Relaxed structures: Fddd SrN6(001) on Fd-3m Si(110)

3 cells of SrN6(001) on 5 of Si(110), with [110] along [1-1-2]; the film is strained by +1.8% and −3.3% in the plane and +0.8% along its normal. The learned potential PET-MAD placed the film on the substrate, for up to three pairs of terminations. DFT then relaxed up to 6 Å on each side of the interface, with the rest of the substrate held and the rest of the film rigid, and the same atoms of each slab alone.

The interface (10 H, 126 N, 120 Si and 21 Sr atoms), relaxed in r2SCAN+rVV10:
277
Lattice="3.8403 5.431 0 -11.5209 10.862 0 0 0 57.6" pbc="T T F"
H 0.008 2.223 6.789
H -1.909 4.58 6.789
H 1.932 4.58 6.789
H -7.673 7.654 6.789
H -3.832 7.654 6.789
H 0.008 7.654 6.789
H -9.589 10.011 6.789
H -5.749 10.011 6.789
H -1.909 10.011 6.789
H -7.673 13.085 6.789
Si 0.008 1.355 8.005
Si -5.753 5.451 8.004
Si -1.913 5.451 8.004
Si 1.928 5.451 8.004
Si -3.832 6.786 8.005
Si 0.008 6.786 8.005
Si -9.593 10.882 8.004
Si -5.753 10.882 8.004
Si -7.672 12.217 8.005
Si -3.832 12.217 8.005
Si 0.006 2.723 9.905
Si -1.914 4.077 9.903
Si 1.927 4.077 9.903
Si -7.675 8.154 9.905
Si -3.835 8.154 9.905
Si 0.006 8.154 9.905
Si -9.594 9.508 9.903
Si -5.754 9.508 9.903
Si -1.914 9.508 9.903
Si -7.675 13.585 9.905
Si 0.004 1.359 11.817
Si -5.758 5.435 11.819
Si -1.918 5.435 11.819
Si 1.922 5.435 11.819
Si -3.836 6.79 11.817
Si 0.004 6.79 11.817
Si -9.598 10.866 11.819
Si -5.758 10.866 11.819
Si -7.677 12.221 11.817
Si -3.836 12.221 11.817
Si 0 2.715 13.732
Si -1.92 4.073 13.732
Si 1.92 4.073 13.732
Si -7.681 8.146 13.732
Si -3.84 8.146 13.732
Si 0 8.146 13.732
Si -9.601 9.504 13.732
Si -5.76 9.504 13.732
Si -1.92 9.504 13.732
Si -7.681 13.577 13.732
Si 0 1.358 15.652
Si -5.76 5.431 15.652
Si -1.92 5.431 15.652
Si 1.92 5.431 15.652
Si -3.84 6.789 15.652
Si 0 6.789 15.652
Si -9.601 10.862 15.652
Si -5.76 10.862 15.652
Si -7.681 12.22 15.652
Si -3.84 12.22 15.652
Si 0 2.715 17.572
Si -1.92 4.073 17.572
Si 1.92 4.073 17.572
Si -7.681 8.146 17.572
Si -3.84 8.146 17.572
Si 0 8.146 17.572
Si -9.601 9.504 17.572
Si -5.76 9.504 17.572
Si -1.92 9.504 17.572
Si -7.681 13.577 17.572
Si 0 1.358 19.492
Si -5.76 5.431 19.492
Si -1.92 5.431 19.492
Si 1.92 5.431 19.492
Si -3.84 6.789 19.492
Si 0 6.789 19.492
Si -9.601 10.862 19.492
Si -5.76 10.862 19.492
Si -7.681 12.22 19.492
Si -3.84 12.22 19.492
Si 0 2.715 21.413
Si -1.92 4.073 21.413
Si 1.92 4.073 21.413
Si -7.681 8.146 21.413
Si -3.84 8.146 21.413
Si 0 8.146 21.413
Si -9.601 9.504 21.413
Si -5.76 9.504 21.413
Si -1.92 9.504 21.413
Si -7.681 13.577 21.413
Si 0 1.358 23.333
Si -5.76 5.431 23.333
Si -1.92 5.431 23.333
Si 1.92 5.431 23.333
Si -3.84 6.789 23.333
Si 0 6.789 23.333
Si -9.601 10.862 23.333
Si -5.76 10.862 23.333
Si -7.681 12.22 23.333
Si -3.84 12.22 23.333
Si 1.918 4.035 25.244
Si -3.837 8.169 25.22
Si 0.027 8.17 25.235
Si -5.767 9.492 25.238
Si -0.031 2.716 25.252
Si -1.918 4.124 25.271
Si -7.667 8.099 25.301
Si -9.579 9.499 25.281
Si -1.91 9.516 25.279
Si -7.667 13.572 25.253
Si -3.862 6.837 27.13
Si -7.691 12.161 27.136
Si -0.005 1.33 27.151
Si 1.887 5.366 27.212
Si -1.916 5.524 27.17
Si 0.033 6.828 27.151
Si -9.63 10.811 27.248
Si -5.707 10.843 27.169
Si -1.878 10.78 27.279
Si -3.787 12.212 27.289
Si 1.762 3.732 28.931
Si -7.598 13.705 28.947
Si -0.425 2.762 29.028
Si -5.856 9.318 28.973
Si 0.329 8.192 29.06
Si -1.956 4.487 29.241
Si -3.864 8.023 29.181
Si -7.816 8.082 29.263
Si -1.787 9.343 29.265
Si -9.593 9.676 29.326
N -4.165 6.46 29.982
N -0.76 1.603 30.335
N 0.743 7.034 30.37
N -5.969 10.682 30.391
N -6.771 11.534 30.389
N -7.567 12.401 30.387
N -1.976 10.483 30.621
N -5.227 6.212 30.681
N 1.91 6.703 30.825
Sr -1.315 6.412 31.79
Sr -10.27 11.85 31.78
Sr -3.641 11.794 31.978
N -2.974 4.858 33.112
N -8.611 13.444 33.104
N -8.295 14.573 33.117
N -3.276 3.726 33.173
N -2.887 8.014 33.159
N -8.921 9.161 33.194
N -8.592 10.287 33.189
N -5.412 13.468 33.177
N -7.974 15.697 33.16
N -0.215 2.586 33.346
N 0.011 3.733 33.326
N 0.244 4.882 33.291
N 0.257 8.033 33.266
N -6.057 8.067 33.294
N -5.736 9.19 33.254
N -5.417 10.316 33.251
N -2.578 9.12 33.414
N -2.289 10.223 33.649
Sr 1.94 6.459 34.628
Sr -4.424 6.456 34.712
Sr -7.011 11.911 34.692
N -2.026 3.495 36.072
N -3.154 3.768 36.1
N -4.282 4.044 36.094
N 2.118 4.044 36.094
N -4.586 8.926 36.072
N -5.714 9.199 36.1
N -6.842 9.475 36.094
N -7.146 14.357 36.072
N -8.274 14.63 36.1
N 0.193 1.325 36.207
N -6.502 6.22 36.218
N -0.102 6.22 36.218
N -1.233 6.498 36.19
N -2.367 6.756 36.207
N -9.062 11.651 36.218
N -10.194 11.929 36.19
N -3.793 11.929 36.19
N -4.928 12.187 36.207
Sr 0.043 3.768 37.618
Sr -8.918 9.199 37.618
Sr -2.518 9.199 37.618
N -4.429 6.479 39.048
N 1.972 6.479 39.048
N -6.989 11.91 39.048
N -1.461 2.154 39.072
N -4.855 5.385 39.08
N -1.653 5.385 39.07
N 1.546 5.385 39.08
N -1.224 6.478 39.104
N -7.221 7.586 39.077
N -4.021 7.585 39.072
N -0.821 7.586 39.077
N -10.613 10.816 39.07
N -7.415 10.816 39.08
N -4.213 10.816 39.07
N -10.185 11.909 39.104
N -3.785 11.909 39.104
N -9.781 13.017 39.077
N -6.581 13.016 39.072
Sr -3.155 3.769 40.524
Sr -5.715 9.2 40.524
Sr -8.275 14.631 40.524
N -0.746 0.779 41.925
N -3.306 6.21 41.925
N -5.562 6.76 41.948
N 0.838 6.76 41.948
N -5.866 11.641 41.925
N -8.123 12.191 41.948
N 0.047 3.782 42.043
N -4.434 6.484 41.954
N 1.966 6.484 41.954
N -8.914 9.213 42.043
N -2.513 9.213 42.043
N -6.994 11.915 41.954
N 1.179 3.505 42.071
N -1.087 4.04 42.061
N -7.782 8.936 42.071
N -1.382 8.936 42.071
N -3.648 9.471 42.061
N -6.208 14.902 42.061
Sr -1.237 6.484 43.471
Sr -10.198 11.915 43.471
Sr -3.798 11.915 43.471
N -0.372 2.67 44.924
N -3.149 3.763 44.901
N -2.741 4.869 44.925
N 0.459 4.87 44.93
N -6.135 8.101 44.933
N -2.933 8.101 44.924
N 0.265 8.101 44.933
N -5.709 9.194 44.901
N -8.501 10.302 44.93
N -5.301 10.3 44.925
N -2.101 10.302 44.93
N -8.695 13.532 44.933
N -5.493 13.532 44.924
N -8.269 14.625 44.901
N -7.861 15.731 44.925
N 0.056 3.763 44.957
N -8.905 9.194 44.957
N -2.505 9.194 44.957
Sr -4.432 6.48 46.38
Sr 1.968 6.48 46.38
Sr -6.992 11.911 46.38
N -2.057 3.349 47.831
N -4.617 8.78 47.831
N -7.177 14.211 47.831
N 0.254 1.512 47.889
N -3.147 3.769 47.86
N -4.237 4.192 47.854
N 2.164 4.192 47.854
N -0.153 6.032 47.895
N -1.23 6.487 47.872
N -2.306 6.943 47.889
N -5.707 9.2 47.86
N -6.797 9.623 47.854
N -9.113 11.463 47.895
N -2.713 11.463 47.895
N -10.191 11.918 47.872
N -3.79 11.918 47.872
N -4.866 12.374 47.889
N -8.268 14.631 47.86
Sr 0.045 3.773 49.334
Sr -8.916 9.204 49.334
Sr -2.515 9.204 49.334
N -1.198 2.01 50.717
N -5.125 5.538 50.715
N 1.275 5.538 50.715
N -4.442 6.49 50.707
N 1.959 6.49 50.707
N -3.758 7.441 50.717
N -7.686 10.969 50.715
N -7.002 11.921 50.707
N -6.319 12.872 50.717

The strained slab of Fddd SrN6(001) alone (126 N and 21 Sr atoms), relaxed in r2SCAN+rVV10:
147
Lattice="3.8403 5.431 0 -11.5209 10.862 0 0 0 33.6" pbc="T T F"
N -0.683 1.088 6.629
N -5.575 6.323 6.637
N 0.826 6.323 6.637
N -4.409 6.421 6.642
N 1.992 6.421 6.642
N -3.243 6.519 6.629
N -8.135 11.755 6.636
N -6.969 11.852 6.641
N -5.803 11.949 6.629
Sr -1.21 6.439 8.062
Sr -10.17 11.871 8.062
Sr -3.77 11.87 8.062
N -3.133 3.727 9.428
N -2.845 4.862 9.441
N -5.98 8.023 9.441
N 0.42 8.023 9.441
N -5.693 9.158 9.429
N -5.405 10.293 9.441
N -8.541 13.454 9.442
N -8.253 14.589 9.428
N -7.965 15.725 9.44
N -0.184 2.585 9.603
N 0.068 3.729 9.624
N 0.32 4.873 9.624
N -2.744 8.016 9.603
N -8.892 9.16 9.624
N -2.492 9.16 9.624
N -8.64 10.304 9.623
N -2.24 10.304 9.624
N -5.304 13.447 9.603
Sr -4.406 6.446 10.959
Sr 1.994 6.447 10.959
Sr -6.966 11.877 10.959
N -1.993 3.458 12.368
N -3.121 3.732 12.397
N -4.249 4.008 12.391
N 2.151 4.008 12.391
N -4.553 8.889 12.368
N -5.682 9.163 12.397
N -6.81 9.439 12.391
N -7.113 14.32 12.368
N -8.242 14.594 12.397
N 0.226 1.288 12.504
N -6.469 6.184 12.514
N -0.069 6.184 12.514
N -1.2 6.461 12.486
N -2.335 6.719 12.504
N -9.029 11.615 12.514
N -10.161 11.892 12.486
N -3.761 11.892 12.486
N -4.895 12.15 12.504
Sr 0.075 3.732 13.914
Sr -8.885 9.163 13.914
Sr -2.485 9.163 13.914
N -4.396 6.442 15.345
N 2.004 6.442 15.345
N -6.956 11.873 15.345
N -1.428 2.117 15.368
N -4.822 5.349 15.376
N -1.62 5.349 15.367
N 1.578 5.349 15.376
N -1.192 6.442 15.4
N -7.188 7.55 15.373
N -3.988 7.548 15.368
N -0.788 7.55 15.373
N -10.58 10.78 15.367
N -7.382 10.78 15.376
N -4.18 10.78 15.367
N -10.152 11.873 15.4
N -3.752 11.873 15.4
N -9.748 12.981 15.373
N -6.548 12.979 15.368
Sr -3.122 3.733 16.821
Sr -5.683 9.164 16.821
Sr -8.243 14.595 16.821
N -0.713 0.743 18.222
N -3.273 6.174 18.222
N -5.53 6.723 18.244
N 0.871 6.723 18.244
N -5.833 11.605 18.222
N -8.09 12.154 18.244
N 0.08 3.746 18.34
N -4.401 6.447 18.25
N 1.999 6.447 18.25
N -8.881 9.177 18.34
N -2.48 9.177 18.34
N -6.962 11.878 18.25
N 1.211 3.468 18.368
N -1.055 4.004 18.357
N -7.749 8.899 18.368
N -1.349 8.899 18.368
N -3.615 9.435 18.357
N -6.175 14.866 18.357
Sr -1.205 6.447 19.768
Sr -10.165 11.878 19.768
Sr -3.765 11.878 19.768
N -0.34 2.633 21.22
N -3.116 3.727 21.198
N -2.708 4.833 21.222
N 0.492 4.834 21.227
N -6.102 8.064 21.23
N -2.9 8.064 21.22
N 0.298 8.064 21.23
N -5.676 9.158 21.198
N -8.468 10.265 21.227
N -5.268 10.264 21.222
N -2.068 10.265 21.227
N -8.662 13.495 21.23
N -5.46 13.495 21.22
N -8.236 14.589 21.198
N -7.829 15.695 21.222
N 0.088 3.726 21.254
N -8.872 9.157 21.254
N -2.472 9.157 21.254
Sr -4.399 6.444 22.676
Sr 2.001 6.444 22.676
Sr -6.959 11.875 22.676
N -2.024 3.312 24.128
N -4.584 8.743 24.128
N -7.144 14.174 24.128
N 0.287 1.476 24.186
N -3.114 3.733 24.156
N -4.204 4.156 24.151
N 2.196 4.156 24.151
N -0.12 5.996 24.192
N -1.197 6.451 24.169
N -2.273 6.907 24.186
N -5.675 9.164 24.156
N -6.764 9.587 24.151
N -9.08 11.427 24.192
N -2.68 11.427 24.192
N -10.158 11.882 24.169
N -3.757 11.882 24.169
N -4.834 12.338 24.186
N -8.235 14.595 24.156
Sr 0.078 3.736 25.631
Sr -8.883 9.167 25.631
Sr -2.483 9.167 25.631
N -1.165 1.974 27.014
N -5.093 5.502 27.012
N 1.308 5.502 27.012
N -4.409 6.453 27.004
N 1.992 6.453 27.004
N -3.725 7.405 27.014
N -7.653 10.933 27.012
N -6.969 11.884 27.004
N -6.286 12.836 27.014

The interface (10 H, 126 N, 120 Si and 21 Sr atoms), relaxed in r2SCAN+rVV10:
277
Lattice="3.8403 5.431 0 -11.5209 10.862 0 0 0 57.6" pbc="T T F"
H 0.008 2.223 6.61
H -1.909 4.58 6.61
H 1.932 4.58 6.61
H -7.673 7.654 6.61
H -3.832 7.654 6.61
H 0.008 7.654 6.61
H -9.589 10.011 6.61
H -5.749 10.011 6.61
H -1.909 10.011 6.61
H -7.673 13.085 6.61
Si 0.008 1.355 7.826
Si -5.753 5.451 7.825
Si -1.913 5.451 7.825
Si 1.928 5.451 7.825
Si -3.832 6.786 7.826
Si 0.008 6.786 7.826
Si -9.593 10.882 7.825
Si -5.753 10.882 7.825
Si -7.672 12.217 7.826
Si -3.832 12.217 7.826
Si 0.006 2.723 9.726
Si -1.914 4.077 9.725
Si 1.927 4.077 9.725
Si -7.675 8.154 9.726
Si -3.835 8.154 9.726
Si 0.006 8.154 9.726
Si -9.594 9.508 9.725
Si -5.754 9.508 9.725
Si -1.914 9.508 9.725
Si -7.675 13.585 9.726
Si 0.004 1.359 11.638
Si -5.758 5.435 11.64
Si -1.918 5.435 11.64
Si 1.922 5.435 11.64
Si -3.836 6.79 11.638
Si 0.004 6.79 11.638
Si -9.598 10.866 11.64
Si -5.758 10.866 11.64
Si -7.677 12.221 11.638
Si -3.836 12.221 11.638
Si 0 2.715 13.553
Si -1.92 4.073 13.553
Si 1.92 4.073 13.553
Si -7.681 8.146 13.553
Si -3.84 8.146 13.553
Si 0 8.146 13.553
Si -9.601 9.504 13.553
Si -5.76 9.504 13.553
Si -1.92 9.504 13.553
Si -7.681 13.577 13.553
Si 0 1.358 15.473
Si -5.76 5.431 15.473
Si -1.92 5.431 15.473
Si 1.92 5.431 15.473
Si -3.84 6.789 15.473
Si 0 6.789 15.473
Si -9.601 10.862 15.473
Si -5.76 10.862 15.473
Si -7.681 12.22 15.473
Si -3.84 12.22 15.473
Si 0 2.715 17.393
Si -1.92 4.073 17.393
Si 1.92 4.073 17.393
Si -7.681 8.146 17.393
Si -3.84 8.146 17.393
Si 0 8.146 17.393
Si -9.601 9.504 17.393
Si -5.76 9.504 17.393
Si -1.92 9.504 17.393
Si -7.681 13.577 17.393
Si 0 1.358 19.313
Si -5.76 5.431 19.313
Si -1.92 5.431 19.313
Si 1.92 5.431 19.313
Si -3.84 6.789 19.313
Si 0 6.789 19.313
Si -9.601 10.862 19.313
Si -5.76 10.862 19.313
Si -7.681 12.22 19.313
Si -3.84 12.22 19.313
Si 0 2.715 21.234
Si -1.92 4.073 21.234
Si 1.92 4.073 21.234
Si -7.681 8.146 21.234
Si -3.84 8.146 21.234
Si 0 8.146 21.234
Si -9.601 9.504 21.234
Si -5.76 9.504 21.234
Si -1.92 9.504 21.234
Si -7.681 13.577 21.234
Si 0 1.358 23.154
Si -5.76 5.431 23.154
Si -1.92 5.431 23.154
Si 1.92 5.431 23.154
Si -3.84 6.789 23.154
Si 0 6.789 23.154
Si -9.601 10.862 23.154
Si -5.76 10.862 23.154
Si -7.681 12.22 23.154
Si -3.84 12.22 23.154
Si 0.006 2.738 25.08
Si 1.967 4.047 25.068
Si -1.943 4.076 25.071
Si -7.711 8.121 25.072
Si 0.004 8.122 25.061
Si -3.837 8.201 25.052
Si -5.805 9.482 25.06
Si -1.876 9.509 25.064
Si -9.596 9.55 25.115
Si -7.629 13.549 25.135
Si -3.848 12.103 26.92
Si 0.017 1.405 27.027
Si -5.701 5.466 26.955
Si -1.969 5.459 26.972
Si 1.907 5.452 26.951
Si -0.026 6.759 26.966
Si -3.825 6.941 27.05
Si -5.786 10.795 26.992
Si -9.539 10.894 27.087
Si -7.645 12.313 27.179
Si 2.072 3.972 28.786
Si -3.819 8.608 28.779
Si -0.109 2.974 28.867
Si -2.279 4.1 28.887
Si -6.063 9.341 28.917
Si -9.349 9.365 28.887
Si -1.598 9.547 28.905
Si -7.714 7.697 28.959
Si -0.024 7.826 29.016
Si -7.549 13.548 29.258
N -2.662 5.219 30.223
N 2.118 5.342 30.198
N -8.803 10.372 30.233
N -0.119 1.628 30.282
N -5.023 5.221 30.257
N 2.921 6.187 30.25
N -6.435 10.412 30.267
N -3.837 5.551 30.705
N -7.612 10.697 30.692
Sr -0.841 6.369 31.725
Sr -3.087 11.767 31.716
Sr -9.348 11.988 31.943
N -5.358 7.999 33.019
N 1.012 7.98 32.956
N -5.069 9.134 33.043
N -7.399 15.891 32.995
N -2.539 3.676 33.099
N -4.769 10.264 33.094
N -7.583 14.739 33.096
N 0.672 3.828 33.241
N 0.929 4.971 33.182
N -2.187 8.02 33.174
N -4.625 13.409 33.176
N -7.784 13.595 33.217
N 0.413 2.687 33.278
N -2.232 4.792 33.271
N -1.899 9.151 33.316
N -8.27 9.119 33.371
N -1.632 10.278 33.44
N -8.084 10.256 33.563
Sr -3.787 6.475 34.624
Sr 2.611 6.513 34.626
Sr -6.296 11.887 34.617
N -1.354 3.508 36.023
N -3.61 4.058 36.045
N 2.79 4.058 36.045
N -3.914 8.939 36.023
N -6.17 9.489 36.045
N -6.474 14.37 36.023
N -2.482 3.782 36.052
N -0.561 6.511 36.141
N -5.042 9.213 36.052
N -9.522 11.942 36.141
N -3.121 11.942 36.141
N -7.603 14.644 36.052
N 0.865 1.338 36.158
N -5.83 6.234 36.169
N 0.57 6.234 36.169
N -1.695 6.769 36.158
N -8.39 11.665 36.169
N -4.256 12.2 36.158
Sr 0.715 3.782 37.569
Sr -8.246 9.213 37.569
Sr -1.846 9.213 37.569
N -0.789 2.167 39.023
N -4.183 5.399 39.031
N -0.981 5.399 39.021
N 2.218 5.399 39.031
N -3.757 6.492 38.999
N 2.644 6.492 38.999
N -6.549 7.599 39.028
N -3.349 7.598 39.023
N -0.149 7.599 39.028
N -9.941 10.83 39.021
N -6.743 10.829 39.031
N -3.541 10.83 39.021
N -6.317 11.923 38.999
N -9.109 13.03 39.028
N -5.909 13.029 39.023
N -0.553 6.491 39.055
N -9.513 11.922 39.055
N -3.113 11.922 39.055
Sr -2.483 3.783 40.475
Sr -5.043 9.214 40.475
Sr -7.604 14.645 40.475
N -0.074 0.793 41.876
N -2.634 6.224 41.876
N -3.762 6.497 41.905
N 2.638 6.497 41.905
N -4.89 6.773 41.899
N 1.51 6.773 41.899
N -5.194 11.655 41.876
N -6.322 11.928 41.905
N -7.451 12.204 41.899
N 1.851 3.518 42.022
N 0.719 3.795 41.994
N -0.415 4.053 42.011
N -7.11 8.949 42.022
N -0.71 8.949 42.022
N -8.242 9.226 41.994
N -1.841 9.226 41.994
N -9.376 9.484 42.011
N -2.976 9.484 42.011
Sr -0.565 6.497 43.422
Sr -9.526 11.928 43.422
Sr -3.126 11.928 43.422
N 0.3 2.683 44.875
N -2.477 3.777 44.852
N 0.728 3.776 44.908
N -2.069 4.883 44.876
N 1.131 4.884 44.881
N -5.463 8.114 44.884
N -2.261 8.114 44.875
N 0.937 8.114 44.884
N -8.233 9.207 44.908
N -5.037 9.208 44.852
N -1.833 9.207 44.908
N -7.829 10.315 44.881
N -4.629 10.313 44.876
N -1.429 10.315 44.881
N -8.023 13.545 44.884
N -4.821 13.545 44.875
N -7.597 14.639 44.852
N -7.189 15.745 44.876
Sr -3.76 6.494 46.319
Sr 2.641 6.494 46.319
Sr -6.32 11.925 46.319
N 0.915 1.497 47.82
N -1.417 3.301 47.829
N -5.864 6.088 47.831
N 0.536 6.088 47.831
N -0.555 6.507 47.812
N -1.645 6.928 47.82
N -3.977 8.732 47.829
N -8.424 11.519 47.831
N -9.516 11.938 47.812
N -3.115 11.938 47.812
N -4.205 12.359 47.82
N -6.537 14.163 47.829
N -2.479 3.784 47.864
N -3.54 4.273 47.869
N 2.861 4.273 47.869
N -5.04 9.215 47.864
N -6.1 9.704 47.869
N -7.6 14.646 47.864
Sr 0.707 3.789 49.235
Sr -8.254 9.22 49.235
Sr -1.854 9.22 49.235
N -0.308 5.367 50.855
N -0.637 6.488 50.88
N -7.365 7.608 50.912
N -0.964 7.608 50.912
N -9.268 10.798 50.855
N -2.868 10.798 50.855
N -9.598 11.919 50.88
N -3.197 11.919 50.88
N -9.925 13.039 50.912

The strained slab of Fddd SrN6(001) alone (126 N and 21 Sr atoms), relaxed in r2SCAN+rVV10:
147
Lattice="3.8403 5.431 0 -11.5209 10.862 0 0 0 34.56" pbc="T T F"
N 1.438 2.827 6.919
N 0.798 3.805 6.918
N 0.158 4.784 6.9
N -7.508 8.265 6.921
N -1.125 8.258 6.92
N -8.157 9.238 6.92
N -1.772 9.232 6.92
N -8.804 10.212 6.903
N -2.42 10.205 6.903
Sr -0.506 6.504 8.522
Sr -9.468 11.935 8.522
Sr -3.066 11.935 8.522
N -2.65 2.638 9.81
N -2.429 3.787 9.793
N -2.207 4.937 9.802
N -5.21 8.069 9.81
N -4.989 9.218 9.793
N -4.768 10.368 9.803
N -7.772 13.5 9.81
N -7.55 14.649 9.793
N -7.329 15.798 9.803
N 0.499 2.649 10.071
N 0.771 3.788 10.079
N 1.042 4.927 10.078
N -8.462 8.079 10.07
N -2.061 8.08 10.071
N -8.19 9.218 10.079
N -1.789 9.219 10.079
N -7.919 10.358 10.079
N -1.518 10.358 10.077
Sr -3.707 6.503 11.405
Sr 2.694 6.503 11.406
Sr -6.267 11.934 11.405
N -1.295 3.514 12.802
N -2.423 3.787 12.831
N -3.551 4.063 12.824
N 2.849 4.063 12.824
N -3.855 8.945 12.802
N -4.983 9.219 12.831
N -6.112 9.494 12.824
N -6.415 14.376 12.802
N -7.544 14.649 12.831
N 0.924 1.344 12.937
N -5.771 6.239 12.948
N 0.629 6.239 12.948
N -6.903 6.517 12.92
N -0.502 6.517 12.92
N -1.637 6.775 12.937
N -8.331 11.67 12.948
N -9.463 11.948 12.92
N -4.197 12.206 12.937
Sr 0.774 3.788 14.348
Sr -8.187 9.219 14.348
Sr -1.787 9.218 14.348
N -0.73 2.173 15.802
N -4.124 5.404 15.81
N -0.922 5.404 15.8
N 2.276 5.404 15.81
N -3.698 6.498 15.778
N -0.494 6.497 15.834
N 2.702 6.498 15.778
N -6.49 7.605 15.807
N -3.29 7.604 15.802
N -0.09 7.605 15.807
N -9.882 10.835 15.8
N -6.684 10.835 15.81
N -3.482 10.835 15.8
N -9.454 11.928 15.834
N -6.258 11.929 15.778
N -3.054 11.928 15.834
N -9.05 13.036 15.807
N -5.85 13.035 15.802
Sr -2.424 3.788 17.254
Sr -4.984 9.219 17.254
Sr -7.545 14.65 17.254
N -0.015 0.798 18.655
N -2.575 6.229 18.655
N -3.703 6.503 18.684
N 2.697 6.503 18.684
N -4.831 6.779 18.678
N 1.569 6.779 18.678
N -5.135 11.66 18.655
N -6.264 11.934 18.684
N -7.392 12.21 18.678
N 1.909 3.524 18.801
N 0.778 3.801 18.773
N -0.356 4.059 18.791
N -7.051 8.955 18.801
N -0.651 8.955 18.801
N -8.183 9.232 18.773
N -1.782 9.232 18.773
N -9.317 9.49 18.791
N -2.917 9.49 18.791
Sr -0.507 6.503 20.201
Sr -9.467 11.934 20.201
Sr -3.067 11.934 20.201
N -2.418 3.783 21.631
N -4.978 9.213 21.631
N -7.538 14.644 21.631
N -2.844 2.689 21.663
N 0.358 2.689 21.654
N 0.786 3.782 21.687
N -2.01 4.888 21.655
N 1.19 4.89 21.66
N -8.602 8.12 21.654
N -5.404 8.12 21.663
N -2.202 8.12 21.654
N -8.174 9.213 21.687
N -1.774 9.213 21.687
N -7.77 10.321 21.66
N -4.57 10.319 21.655
N -1.37 10.321 21.66
N -7.964 13.551 21.663
N -7.13 15.75 21.655
Sr -3.701 6.499 23.099
Sr 2.7 6.499 23.099
Sr -6.261 11.93 23.099
N 0.974 1.503 24.599
N -1.358 3.307 24.608
N -2.421 3.79 24.644
N -3.481 4.279 24.648
N 2.92 4.279 24.648
N -5.805 6.094 24.61
N 0.595 6.094 24.61
N -6.897 6.513 24.591
N -0.496 6.513 24.591
N -1.586 6.934 24.599
N -3.918 8.738 24.608
N -4.981 9.221 24.644
N -6.041 9.71 24.648
N -8.366 11.525 24.61
N -9.457 11.944 24.591
N -4.146 12.365 24.599
N -6.478 14.168 24.608
N -7.541 14.652 24.644
Sr 0.766 3.795 26.014
Sr -8.195 9.226 26.014
Sr -1.795 9.226 26.014
N -0.249 5.373 27.634
N -9.21 10.804 27.634
N -2.809 10.804 27.634
N -0.578 6.494 27.659
N -7.306 7.614 27.691
N -0.906 7.614 27.691
N -9.539 11.925 27.659
N -3.138 11.925 27.659
N -9.866 13.045 27.691
